Relaxed structures from a DFT study of N on C's site at the Si core of the Lomer edge dislocation in SiC (F-43m)

They can include metastable forms and reference structures, such as a clean host or a free molecule. Learned potentials proposed many of the starting structures, and made any amorphous part.

The defect in the dipole's cell (C279NSi280, charge +1), relaxed in r2SCAN:
560
Lattice="15.3561 -15.482 -1.5404 15.3562 15.482 1.5401 0 0 12.3218" pbc="T T T"
Si 15.291 -13.835 0
C 13.917 -12.651 0
C 16.976 -12.716 0
Si 15.748 -9.396 0
Si 18.831 -9.436 0
Si 12.737 -9.319 0
Si 9.728 -9.207 0
C 20.432 -8.352 0
C 14.278 -8.266 0
C 17.317 -8.308 0
C 8.187 -8.194 0
C 11.27 -8.207 0
Si 6.649 -5.161 0
Si 9.725 -5.16 0
Si 12.735 -5.072 0
Si 15.733 -4.99 0
Si 18.821 -4.947 0
Si 21.965 -4.878 0
Si 25.118 -4.881 0
C 8.186 -4.172 0
C 5.178 -4.055 0
C 11.197 -4.058 0
C 14.166 -3.908 0
C 17.216 -3.862 0
C 20.34 -3.792 0
C 26.745 -3.794 0
C 23.542 -3.694 0
Si 7.04 -1.025 0.006
Si 9.342 -1.039 0
Si 4.181 -0.683 0.003
Si 12.206 -0.682 -0.001
Si 1.105 -0.599 -0.002
Si 15.255 -0.585 0
Si 18.357 -0.516 0
Si 28.722 -0.522 -0.001
Si 21.551 -0.365 0
Si 25.532 -0.367 0
C 15.064 -14.909 1.542
Si 14.072 -11.564 1.542
Si 17.122 -11.631 1.548
C 18.772 -10.579 1.525
C 15.668 -10.491 1.539
C 12.678 -10.375 1.54
Si 8.187 -7.183 1.54
Si 11.272 -7.186 1.54
Si 14.287 -7.196 1.54
Si 17.327 -7.192 1.54
Si 20.435 -7.199 1.541
Si 23.543 -7.206 1.541
C 6.641 -6.174 1.54
C 9.733 -6.174 1.54
C 12.778 -6.119 1.54
C 15.79 -6.085 1.54
C 18.868 -6.076 1.54
C 21.988 -6.037 1.54
Si 8.187 -3.171 1.54
Si 5.253 -3.017 1.54
Si 11.126 -3.017 1.54
Si 14.044 -2.824 1.54
Si 17.098 -2.76 1.54
Si 20.257 -2.666 1.54
Si 26.825 -2.671 1.54
Si 23.54 -2.538 1.54
C 6.769 -2.039 1.54
C 9.604 -2.046 1.54
C 3.929 -1.756 1.54
C 12.448 -1.761 1.54
C 15.467 -1.672 1.54
C 18.561 -1.613 1.54
C 28.525 -1.615 1.54
C 21.772 -1.481 1.54
C 25.313 -1.482 1.54
Si 6.269 1.447 1.54
Si 10.164 1.422 1.54
Si 2.944 1.534 1.54
Si 13.335 1.594 1.54
Si 16.421 1.66 1.54
Si 19.44 1.758 1.54
Si 27.643 1.755 1.54
Si 22.255 2.085 1.54
Si 24.831 2.085 1.54
C 8.15 2.417 1.54
N 4.856 2.7 1.54
C 11.596 2.655 1.54
C 14.765 2.757 1.54
C 17.817 2.829 1.54
C 20.701 3.048 1.54
C 26.387 3.048 1.54
C 23.544 3.322 1.54
Si 9.753 5.944 1.54
Si 6.623 5.957 1.54
Si 12.904 6.038 1.54
Si 15.985 6.084 1.54
Si 18.994 6.162 1.54
Si 22.002 6.275 1.54
C 8.186 7.109 1.54
C 11.297 7.126 1.54
C 14.417 7.177 1.54
C 17.455 7.218 1.54
C 20.461 7.276 1.54
Si 18.998 10.41 1.54
Si 12.907 10.53 1.54
Si 15.998 10.49 1.54
C 14.514 11.619 1.54
C 17.567 11.576 1.54
Si 15.308 -13.822 3.083
C 13.916 -12.653 3.08
C 16.969 -12.726 3.08
Si 15.747 -9.397 3.081
Si 18.833 -9.444 3.081
Si 12.736 -9.319 3.081
Si 9.728 -9.207 3.081
C 20.432 -8.355 3.079
C 14.278 -8.266 3.08
C 17.318 -8.312 3.076
C 8.187 -8.194 3.081
C 11.27 -8.207 3.08
Si 6.649 -5.161 3.08
Si 9.725 -5.16 3.08
Si 12.735 -5.072 3.08
Si 15.733 -4.99 3.08
Si 18.821 -4.948 3.081
Si 21.965 -4.879 3.081
Si 25.118 -4.881 3.081
C 8.186 -4.172 3.08
C 5.178 -4.055 3.08
C 11.197 -4.058 3.08
C 14.166 -3.909 3.08
C 17.216 -3.862 3.08
C 20.34 -3.792 3.08
C 26.745 -3.794 3.081
C 23.542 -3.695 3.08
Si 7.04 -1.026 3.074
Si 9.342 -1.039 3.08
Si 4.181 -0.683 3.078
Si 12.207 -0.682 3.081
Si 1.105 -0.599 3.082
Si 15.255 -0.585 3.081
Si 18.357 -0.517 3.081
Si 28.722 -0.522 3.082
Si 21.551 -0.365 3.081
Si 25.532 -0.367 3.081
C 5.893 0.405 3.068
C 10.483 0.375 3.082
C 2.801 0.513 3.085
C 13.58 0.513 3.081
C 16.667 0.575 3.081
C 19.763 0.672 3.08
C 27.325 0.672 3.081
C 22.725 1.068 3.08
C 24.361 1.068 3.08
Si 8.188 3.579 3.085
Si 4.927 3.778 3.088
Si 11.471 3.76 3.082
Si 14.61 3.849 3.081
Si 17.659 3.917 3.081
Si 20.609 4.1 3.08
Si 26.477 4.1 3.081
Si 23.544 4.287 3.08
C 6.592 4.781 3.075
C 9.775 4.778 3.079
C 12.97 4.92 3.08
C 16.067 4.992 3.081
C 19.054 5.108 3.08
C 22.014 5.27 3.08
C 25.074 5.27 3.08
Si 11.295 8.276 3.081
Si 14.406 8.287 3.081
Si 17.445 8.285 3.08
Si 20.459 8.295 3.08
C 9.741 9.444 3.08
C 12.862 9.404 3.08
C 15.943 9.399 3.08
C 18.954 9.366 3.08
Si 14.626 12.715 3.081
Si 17.689 12.655 3.081
C 16.263 13.806 3.08
C 15.067 -14.907 4.621
Si 14.071 -11.564 4.622
Si 17.121 -11.631 4.623
C 18.761 -10.564 4.618
C 15.664 -10.491 4.62
C 12.677 -10.374 4.621
Si 8.187 -7.182 4.621
Si 11.271 -7.186 4.621
Si 14.287 -7.197 4.621
Si 17.327 -7.195 4.62
Si 20.434 -7.202 4.622
Si 23.543 -7.208 4.621
C 6.641 -6.174 4.621
C 9.733 -6.174 4.621
C 12.778 -6.119 4.62
C 15.79 -6.086 4.62
C 18.868 -6.077 4.62
C 21.988 -6.038 4.62
Si 8.186 -3.168 4.618
Si 5.253 -3.013 4.62
Si 11.126 -3.017 4.62
Si 14.044 -2.824 4.621
Si 17.098 -2.76 4.621
Si 20.257 -2.667 4.621
Si 26.826 -2.67 4.621
Si 23.541 -2.538 4.621
C 6.77 -2.034 4.615
C 9.604 -2.046 4.62
C 3.931 -1.752 4.619
C 12.448 -1.76 4.621
C 15.467 -1.672 4.621
C 18.561 -1.613 4.621
C 28.526 -1.615 4.621
C 21.772 -1.481 4.621
C 25.314 -1.482 4.621
Si 6.251 1.442 4.624
Si 10.152 1.432 4.622
Si 3.046 1.602 4.626
Si 13.333 1.595 4.621
Si 16.421 1.661 4.621
Si 19.44 1.757 4.621
Si 27.646 1.757 4.621
Si 22.255 2.085 4.621
Si 24.832 2.085 4.621
C 8.181 2.41 4.62
C 4.784 2.654 4.597
C 11.598 2.655 4.621
C 14.765 2.757 4.621
C 17.817 2.829 4.621
C 20.701 3.048 4.621
C 26.386 3.048 4.621
C 23.544 3.322 4.621
Si 9.753 5.943 4.622
Si 6.621 5.951 4.625
Si 12.904 6.038 4.621
Si 15.985 6.084 4.621
Si 18.994 6.162 4.621
Si 22.002 6.275 4.621
C 8.186 7.107 4.619
C 11.297 7.126 4.62
C 14.417 7.177 4.621
C 17.455 7.218 4.621
C 20.461 7.276 4.621
Si 18.998 10.41 4.621
Si 12.907 10.53 4.621
Si 15.998 10.49 4.621
C 14.514 11.619 4.621
C 17.567 11.576 4.621
Si 15.311 -13.821 6.161
C 13.915 -12.653 6.161
C 16.969 -12.725 6.161
Si 15.746 -9.397 6.161
Si 18.828 -9.441 6.161
Si 12.735 -9.319 6.161
Si 9.728 -9.207 6.161
C 20.432 -8.355 6.161
C 14.276 -8.265 6.161
C 17.315 -8.308 6.161
C 8.187 -8.193 6.161
C 11.269 -8.206 6.161
Si 6.649 -5.159 6.16
Si 9.725 -5.159 6.16
Si 12.735 -5.072 6.161
Si 15.734 -4.992 6.161
Si 18.821 -4.949 6.161
Si 21.965 -4.88 6.161
Si 25.119 -4.881 6.161
C 8.185 -4.17 6.159
C 5.179 -4.053 6.16
C 11.197 -4.058 6.16
C 14.166 -3.909 6.161
C 17.216 -3.863 6.161
C 20.34 -3.793 6.161
C 26.746 -3.794 6.161
C 23.542 -3.695 6.161
Si 7.042 -1.034 6.161
Si 9.341 -1.039 6.161
Si 4.181 -0.674 6.161
Si 12.204 -0.68 6.161
Si 1.123 -0.583 6.162
Si 15.254 -0.585 6.161
Si 18.357 -0.516 6.161
Si 28.728 -0.518 6.161
Si 21.551 -0.365 6.161
Si 25.534 -0.366 6.161
C 5.901 0.385 6.159
C 10.481 0.376 6.161
C 2.802 0.518 6.159
C 13.579 0.514 6.161
C 16.667 0.575 6.161
C 19.763 0.672 6.161
C 27.326 0.672 6.161
C 22.725 1.068 6.161
C 24.362 1.068 6.161
Si 8.19 3.578 6.163
Si 4.91 3.767 6.159
Si 11.471 3.76 6.162
Si 14.611 3.849 6.161
Si 17.659 3.917 6.161
Si 20.609 4.1 6.161
Si 26.477 4.1 6.161
Si 23.543 4.287 6.161
C 6.596 4.783 6.159
C 9.778 4.78 6.161
C 12.972 4.92 6.161
C 16.068 4.993 6.161
C 19.054 5.108 6.161
C 22.013 5.27 6.161
C 25.074 5.27 6.161
Si 11.295 8.276 6.161
Si 14.406 8.288 6.161
Si 17.445 8.286 6.161
Si 20.459 8.296 6.161
C 9.741 9.443 6.161
C 12.863 9.405 6.161
C 15.944 9.4 6.161
C 18.954 9.366 6.161
Si 14.629 12.718 6.162
Si 17.691 12.658 6.161
C 16.266 13.809 6.163
C 15.067 -14.907 7.701
Si 14.071 -11.564 7.7
Si 17.121 -11.631 7.699
C 18.761 -10.564 7.703
C 15.664 -10.491 7.701
C 12.677 -10.374 7.701
Si 8.187 -7.181 7.701
Si 11.271 -7.185 7.701
Si 14.287 -7.196 7.701
Si 17.327 -7.195 7.702
Si 20.435 -7.202 7.7
Si 23.543 -7.208 7.701
C 6.641 -6.172 7.701
C 9.732 -6.172 7.701
C 12.778 -6.118 7.701
C 15.79 -6.086 7.702
C 18.868 -6.077 7.702
C 21.988 -6.038 7.701
Si 8.188 -3.17 7.701
Si 5.253 -3.013 7.701
Si 11.126 -3.017 7.701
Si 14.044 -2.824 7.701
Si 17.098 -2.76 7.701
Si 20.257 -2.667 7.701
Si 26.828 -2.669 7.701
Si 23.541 -2.538 7.701
C 6.772 -2.041 7.701
C 9.605 -2.047 7.701
C 3.932 -1.753 7.701
C 12.448 -1.76 7.701
C 15.467 -1.672 7.701
C 18.561 -1.613 7.701
C 28.527 -1.613 7.701
C 21.772 -1.481 7.701
C 25.315 -1.482 7.701
Si 6.244 1.441 7.701
Si 10.149 1.433 7.701
Si 3.048 1.6 7.701
Si 13.332 1.596 7.701
Si 16.42 1.661 7.701
Si 19.44 1.757 7.701
Si 27.646 1.757 7.701
Si 22.255 2.085 7.701
Si 24.832 2.085 7.701
C 8.183 2.41 7.701
C 4.782 2.656 7.701
C 11.598 2.655 7.701
C 14.765 2.757 7.701
C 17.817 2.829 7.701
C 20.701 3.048 7.701
C 26.386 3.048 7.701
C 23.544 3.322 7.701
Si 6.622 5.948 7.701
Si 9.754 5.944 7.701
Si 12.905 6.038 7.701
Si 15.985 6.085 7.701
Si 18.995 6.163 7.701
Si 22.002 6.275 7.701
C 8.187 7.108 7.701
C 11.298 7.126 7.701
C 14.418 7.177 7.701
C 17.455 7.218 7.701
C 20.461 7.276 7.701
Si 18.998 10.412 7.701
Si 12.908 10.531 7.702
Si 16 10.492 7.701
C 14.515 11.62 7.702
C 17.568 11.578 7.701
Si 15.308 -13.822 9.238
C 13.916 -12.653 9.241
C 16.969 -12.726 9.242
Si 15.747 -9.397 9.241
Si 18.833 -9.444 9.241
Si 12.736 -9.319 9.241
Si 9.728 -9.207 9.241
C 20.432 -8.355 9.242
C 14.277 -8.266 9.242
C 17.318 -8.312 9.246
C 8.187 -8.193 9.241
C 11.27 -8.206 9.241
Si 6.649 -5.159 9.242
Si 9.725 -5.159 9.242
Si 12.735 -5.072 9.242
Si 15.733 -4.99 9.241
Si 18.821 -4.948 9.241
Si 21.966 -4.879 9.241
Si 25.119 -4.881 9.241
C 8.185 -4.17 9.243
C 5.179 -4.053 9.243
C 11.197 -4.058 9.242
C 14.166 -3.908 9.241
C 17.216 -3.862 9.241
C 20.34 -3.792 9.241
C 26.746 -3.793 9.241
C 23.543 -3.694 9.241
Si 7.042 -1.033 9.241
Si 9.341 -1.039 9.241
Si 4.181 -0.674 9.241
Si 12.204 -0.68 9.241
Si 1.123 -0.583 9.24
Si 15.254 -0.585 9.241
Si 18.357 -0.516 9.241
Si 28.728 -0.518 9.241
Si 21.551 -0.365 9.241
Si 25.534 -0.366 9.241
C 5.901 0.385 9.243
C 10.481 0.376 9.241
C 2.802 0.518 9.243
C 13.579 0.514 9.241
C 16.667 0.575 9.241
C 19.763 0.672 9.241
C 27.326 0.672 9.241
C 22.725 1.068 9.241
C 24.362 1.068 9.241
Si 8.19 3.578 9.24
Si 4.91 3.767 9.243
Si 11.471 3.76 9.241
Si 14.611 3.849 9.241
Si 17.659 3.917 9.241
Si 20.609 4.1 9.241
Si 26.477 4.1 9.241
Si 23.543 4.287 9.241
C 6.596 4.783 9.243
C 9.778 4.78 9.242
C 12.972 4.92 9.241
C 16.068 4.992 9.241
C 19.054 5.108 9.241
C 22.013 5.27 9.241
C 25.074 5.27 9.241
Si 11.295 8.276 9.241
Si 14.407 8.288 9.241
Si 17.446 8.286 9.241
Si 20.46 8.296 9.241
C 9.741 9.443 9.242
C 12.863 9.405 9.242
C 15.944 9.4 9.241
C 18.955 9.367 9.241
Si 14.633 12.722 9.241
Si 17.692 12.661 9.241
C 16.268 13.813 9.241
C 15.064 -14.909 10.78
Si 14.072 -11.564 10.779
Si 17.122 -11.631 10.774
C 18.772 -10.579 10.797
C 15.668 -10.491 10.782
C 12.678 -10.374 10.782
Si 8.187 -7.182 10.782
Si 11.271 -7.186 10.782
Si 14.287 -7.196 10.782
Si 17.327 -7.192 10.782
Si 20.435 -7.199 10.781
Si 23.543 -7.206 10.781
C 6.641 -6.174 10.782
C 9.733 -6.174 10.782
C 12.778 -6.119 10.782
C 15.79 -6.085 10.782
C 18.868 -6.076 10.782
C 21.988 -6.037 10.781
Si 8.186 -3.168 10.784
Si 5.253 -3.013 10.783
Si 11.126 -3.017 10.782
Si 14.044 -2.824 10.781
Si 17.098 -2.759 10.781
Si 20.257 -2.666 10.781
Si 26.826 -2.67 10.781
Si 23.541 -2.538 10.781
C 6.77 -2.034 10.787
C 9.604 -2.046 10.783
C 3.931 -1.752 10.784
C 12.448 -1.76 10.781
C 15.467 -1.672 10.781
C 18.561 -1.613 10.781
C 28.526 -1.615 10.781
C 21.772 -1.481 10.781
C 25.314 -1.482 10.781
Si 6.251 1.442 10.779
Si 10.152 1.432 10.78
Si 3.046 1.602 10.777
Si 13.333 1.595 10.781
Si 16.421 1.661 10.781
Si 19.44 1.758 10.781
Si 27.646 1.757 10.781
Si 22.255 2.085 10.781
Si 24.832 2.085 10.781
C 8.181 2.41 10.782
C 4.784 2.654 10.805
C 11.598 2.655 10.782
C 14.765 2.757 10.782
C 17.817 2.829 10.782
C 20.701 3.048 10.781
C 26.386 3.048 10.781
C 23.544 3.322 10.781
Si 9.753 5.943 10.781
Si 6.621 5.951 10.777
Si 12.904 6.038 10.781
Si 15.985 6.085 10.781
Si 18.995 6.163 10.781
Si 22.002 6.275 10.781
C 8.186 7.107 10.783
C 11.297 7.126 10.782
C 14.417 7.177 10.782
C 17.455 7.218 10.781
C 20.461 7.276 10.781
Si 18.998 10.412 10.782
Si 12.908 10.531 10.781
Si 16 10.492 10.782
C 14.516 11.62 10.781
C 17.568 11.578 10.782
C 5.892 0.405 12.335
C 10.483 0.375 12.321
C 2.801 0.513 12.318
C 13.58 0.513 12.322
C 16.667 0.575 12.322
C 19.763 0.672 12.322
C 27.325 0.672 12.321
C 22.725 1.068 12.322
C 24.361 1.068 12.322
Si 8.188 3.579 12.318
Si 4.927 3.778 12.314
Si 11.471 3.76 12.321
Si 14.61 3.849 12.322
Si 17.659 3.917 12.322
Si 20.609 4.1 12.322
Si 26.477 4.1 12.321
Si 23.543 4.287 12.322
C 6.592 4.781 12.328
C 9.775 4.778 12.323
C 12.97 4.92 12.322
C 16.067 4.992 12.322
C 19.054 5.108 12.322
C 22.014 5.27 12.322
C 25.074 5.27 12.322
Si 11.295 8.276 12.322
Si 14.406 8.288 12.322
Si 17.445 8.286 12.322
Si 20.459 8.296 12.322
C 9.741 9.444 12.322
C 12.862 9.405 12.322
C 15.943 9.4 12.322
C 18.954 9.366 12.322
Si 14.629 12.718 12.321
Si 17.691 12.658 12.322
C 16.266 13.809 12.32
